Relaxed structures: I41/a NbO2(101) on Aea2 Si2CN4(100)

1 cell of NbO2(101) on 3 of Si2CN4(100), with [11-1] along [01-3]; the film is strained by +1.8% and −2.9% in the plane and +1.0% along its normal. The learned potential PET-MAD placed the film on the substrate, for up to three pairs of terminations. DFT then relaxed up to 6 Å on each side of the interface, with the rest of the substrate held and the rest of the film rigid, and the same atoms of each slab alone.

The strained slab of I41/a NbO2(101) alone (80 Nb and 160 O atoms), relaxed in r2SCAN+rVV10:
240
Lattice="7.2527 6.9684 0 -7.2527 6.9684 0 0 0 43.2" pbc="T T F"
O -0.941 3.384 7.626
O -0.957 10.431 7.594
O 0.994 5.402 8.604
O 1.008 8.417 8.587
Nb 0.657 3.345 8.748
Nb 0.647 10.473 8.718
Nb -2.434 10.38 8.827
O 0.977 12.252 8.849
O 0.98 1.552 8.857
Nb -2.409 3.404 8.868
O 3.43 6.917 8.854
O -3.917 6.838 8.967
O 2.858 3.482 9.101
O 2.866 10.344 9.129
Nb 1.526 6.914 9.521
O -1.929 8.757 9.831
O -1.939 5.02 9.924
O 5.214 5.031 9.882
O 5.21 8.733 9.91
Nb -5.639 6.91 10.077
Nb -2.432 6.897 10.062
Nb 4.721 6.876 10.189
O 6.867 6.887 10.542
O 0.626 3.62 10.705
O 0.602 10.201 10.688
O -0.032 6.918 10.791
O 2.617 5.619 11.112
O 2.58 8.22 11.137
Nb 2.556 10.242 11.129
Nb -1.331 10.382 11.126
Nb -1.304 3.379 11.16
Nb 2.586 3.572 11.153
O -4.812 8.568 11.217
O -4.849 5.267 11.282
O -2.525 7.004 12.035
O 4.825 6.868 12.115
O -3.019 3.364 12.202
O -2.995 10.441 12.231
Nb -4.489 6.922 12.466
Nb 6.822 7.006 12.504
O -0.579 1.938 12.573
Nb -0.653 6.703 12.588
O -0.584 11.778 12.63
O -0.726 4.821 12.654
O -0.689 8.975 12.696
Nb 2.935 6.926 12.851
O 1.771 3.483 13.111
O 1.786 10.314 13.178
O 1.108 6.925 13.511
O -6.076 6.81 13.616
Nb -0.053 10.347 13.838
O 3.522 5.354 14.01
O -3.701 5.527 14.041
O 3.522 8.47 14.031
O -3.715 8.347 14.064
Nb 0.097 3.373 14.159
Nb -3.673 3.623 14.178
Nb -3.685 10.258 14.214
O -1.306 6.883 14.54
O 5.968 6.903 14.578
O -1.794 3.394 14.743
O -1.738 10.373 14.895
Nb 4.159 6.932 15.204
O 0.486 1.837 15.411
O 0.469 4.95 15.395
O 0.489 8.922 15.443
O 0.473 11.75 15.444
Nb -6.716 6.69 15.562
Nb -2.929 6.922 15.564
Nb 0.544 7.011 15.584
O 2.711 10.397 15.963
O 2.784 3.422 16.149
O -4.829 6.866 16.111
O 2.489 6.873 16.281
Nb -2.598 3.3 16.662
Nb 0.879 3.385 16.689
Nb -2.585 10.588 16.689
O 4.729 5.527 16.809
O 4.711 8.354 16.806
O -2.543 8.469 16.833
O -2.524 5.357 16.864
Nb 1.043 10.345 17.052
O 6.938 6.896 17.357
O -0.253 6.902 17.512
O -0.745 3.411 17.709
O -0.766 10.353 17.672
Nb -5.62 7.021 18.038
Nb 1.624 6.684 18.068
Nb -2.147 6.94 18.093
O 1.662 1.961 18.192
O 1.652 4.778 18.208
O 1.68 8.806 18.224
O 1.663 11.92 18.236
Nb 5.254 6.935 18.414
O -3.158 3.404 18.746
O -3.181 10.391 18.689
O 3.435 6.891 19.047
O -3.794 6.872 19.097
Nb 2.276 10.347 19.377
O -1.401 12.323 19.549
O -1.402 1.502 19.57
O -1.372 5.527 19.58
O -1.386 8.347 19.603
Nb 2.427 3.373 19.698
Nb -1.343 3.623 19.717
Nb -1.356 10.258 19.753
O -6.208 6.903 20.116
O 1.023 6.883 20.078
O 0.535 3.394 20.282
O 0.591 10.373 20.434
Nb 6.488 6.932 20.743
O 2.799 4.95 20.934
O -4.437 8.806 20.95
O -4.45 4.782 20.983
O 2.819 8.922 20.982
Nb -4.387 6.69 21.101
Nb -0.6 6.922 21.103
Nb 2.873 7.011 21.123
O -2.213 3.428 21.502
O -2.5 6.866 21.65
O -2.139 10.391 21.688
O 4.818 6.873 21.82
Nb -0.268 3.3 22.201
Nb 3.208 3.385 22.228
Nb -0.256 10.588 22.228
O -0.212 1.386 22.345
O -0.194 12.496 22.348
O -0.195 5.357 22.403
O -0.214 8.469 22.372
Nb 3.372 10.345 22.591
O -5.238 6.896 22.896
O 2.076 6.902 23.05
O 1.584 3.411 23.248
O 1.563 10.353 23.211
Nb 3.954 6.684 23.607
Nb 0.182 6.94 23.632
Nb -3.291 7.021 23.576
O 3.982 4.778 23.747
O -3.261 8.929 23.731
O -3.26 4.952 23.775
O 4.009 8.806 23.763
Nb -6.922 6.935 23.953
O -0.852 10.391 24.228
O -0.828 3.404 24.285
O -1.465 6.872 24.636
O 5.765 6.891 24.586
Nb -2.647 3.379 24.916
O 0.928 1.502 25.109
O 0.957 5.527 25.119
O 0.944 8.347 25.142
O 0.928 12.323 25.088
Nb -2.497 10.342 25.237
Nb 0.986 3.623 25.256
Nb 0.974 10.258 25.292
O 3.353 6.883 25.617
O -3.878 6.903 25.655
O 2.865 3.394 25.821
O 2.92 10.373 25.973
Nb -5.688 6.932 26.282
O -2.121 4.782 26.522
O 5.128 4.95 26.473
O -2.108 8.806 26.488
O 5.148 8.922 26.52
Nb -2.058 6.69 26.64
Nb 1.73 6.922 26.642
Nb 5.203 7.011 26.662
O 0.117 3.428 27.041
O -0.171 6.866 27.189
O 0.19 10.391 27.227
O 7.147 6.873 27.359
Nb 2.061 3.3 27.74
Nb -1.715 10.353 27.767
Nb 2.074 10.588 27.767
O 2.135 5.357 27.942
O -5.118 5.527 27.887
O -5.136 8.354 27.884
O 2.116 8.469 27.911
Nb -1.551 3.376 28.13
O -2.908 6.896 28.435
O 4.406 6.902 28.589
O -3.36 3.384 28.75
O -3.339 10.38 28.787
Nb 6.283 6.684 29.146
Nb -0.962 7.021 29.115
Nb 2.512 6.94 29.171
O -0.914 1.837 29.302
O -0.93 4.952 29.314
O -0.932 8.929 29.27
O -0.941 11.746 29.286
Nb -4.592 6.935 29.492
O 1.501 3.404 29.823
O 1.478 10.391 29.767
O -6.423 6.867 30.22
O 0.861 6.883 30.242
Nb -0.311 3.385 30.442
O -3.975 5.386 30.614
O 3.279 5.554 30.701
O 3.283 8.332 30.677
O -4.013 8.416 30.666
Nb 3.27 3.628 30.778
Nb -0.147 10.347 30.805
Nb 3.289 10.293 30.82
O 5.643 6.848 31.09
O -1.6 6.925 31.096
O -2.07 10.351 31.29
O -2.003 3.403 31.466
Nb -3.339 6.904 31.911
O 0.151 1.926 32.131
O 0.153 4.845 32.11
Nb 3.989 6.965 32.082
O 0.172 8.98 32.073
O 0.143 11.74 32.07
Nb 0.151 6.718 32.226
Nb -7.161 7.007 32.263
O 2.4 3.433 32.598
O -5.2 6.806 32.748
O 2.076 6.911 32.725
O 2.401 10.39 32.654
Nb -2.863 10.402 33.098
Nb -2.876 3.438 33.185
O -2.923 8.473 33.427
O 4.379 5.338 33.473
O -2.903 5.355 33.495
O 4.301 8.503 33.59
Nb 0.74 3.373 33.806
Nb 0.737 10.356 33.847
O -1.088 10.36 34.146
O -1.071 3.396 34.17
O -0.533 6.878 34.366
O 6.759 6.901 34.408
Nb -2.456 6.936 34.462
Nb 4.82 6.901 34.535
Nb -5.75 6.868 34.617
Nb 1.492 6.855 34.596
O 1.355 1.873 34.797
O 1.322 4.909 34.791
O 1.305 8.825 34.814
O 1.317 11.885 34.842
O 3.289 6.821 35.619
O -3.911 6.919 35.62
